Relaxed point defects in Sc3C4 (P4/mnc)

Each is one defect in a periodic cell, named by the atoms that it adds and removes. Nearby atoms may have rearranged, and its site needn't be the most stable one. Unless it was free, the lattice is the bulk crystal's, which may come from another functional.

One interstitial Cl atom (C40ClSc30), relaxed in r2SCAN with the lattice free:
71
Lattice="-0.0763 0.217 -15.4269 7.5798 -0.2235 15.4649 0.0829 -7.7437 15.535" pbc="T T T"
Sc 0.234 -0.078 -10.557
C 0.11 -0.073 -8.355
Sc 2.282 -0.808 -7.558
C 0.05 -0.064 -7.042
Sc 1.622 -3.061 -5.411
C 2.337 -0.793 -5.083
Sc 0.032 -0.043 -4.863
C 2.64 -1.163 -3.832
C 3.029 -1.465 -2.587
C 1.442 -4.522 -2.542
C 0.01 -0.009 -2.439
Sc 0.758 -2.158 -2.199
Sc 5.37 -0.772 -2.196
Sc 1.484 -4.461 -0.072
Sc 3.018 -1.46 -0.054
C 0.794 -2.263 -0.025
C 5.239 -0.782 -0.039
C 3.724 -3.69 0.507
Sc 5.341 -0.652 2.146
Sc 0.727 -2.111 2.155
C 3.013 -1.352 2.522
Sc 3.707 -3.56 2.553
C 1.418 -4.441 2.741
C 6.398 -2.776 3.843
C 2.763 -1.248 3.833
C 1.153 -4.981 3.916
C 4.143 -4.668 4.476
C 0.899 -5.478 5.146
C 6.842 -2.616 5.105
C 2.51 -1.114 5.159
C 3.88 -4.168 5.724
Sc 1.643 -3.28 5.686
Sc 4.612 -2.008 5.746
Sc 3.02 -6.315 5.79
C 1.583 -3.255 7.835
C 4.68 -1.78 7.847
C 3.084 -6.355 7.932
C 6.172 -4.864 7.906
Sc 3.871 -4.094 7.923
Sc 6.916 -2.513 7.943
Sc 0.853 -5.579 7.962
Sc 4.603 -1.879 10.028
Sc 3.111 -6.198 10.101
Sc 6.028 -4.772 10.084
C 3.861 -4.031 10.236
C 5.316 -7.052 10.434
C 0.851 -5.466 10.399
C 6.871 -2.571 10.371
C 1.217 -5.133 11.645
C 6.495 -2.87 11.621
C 4.993 -6.664 11.67
Sc 3.841 -3.993 12.534
C 4.573 -6.324 12.889
C 6.167 -3.263 12.856
Sc 2.233 -7.006 13.296
Sc 6.846 -5.603 13.309
C 3.844 -3.995 14.658
Sc 4.56 -6.243 15.427
Sc 6.086 -3.221 15.42
Sc 0.094 -7.719 15.481
C 2.338 -6.928 15.46
C 6.811 -5.438 15.477
Sc 2.264 -6.928 17.646
C 4.552 -6.193 17.688
Sc 6.792 -5.528 17.659
C 7.587 -7.732 17.967
C 6.108 -3.15 17.998
C 4.388 -5.759 18.945
Cl 5.454 -7.427 20.803
Sc 6.264 -4.987 21.202
Sc 5.484 -7.322 23.509
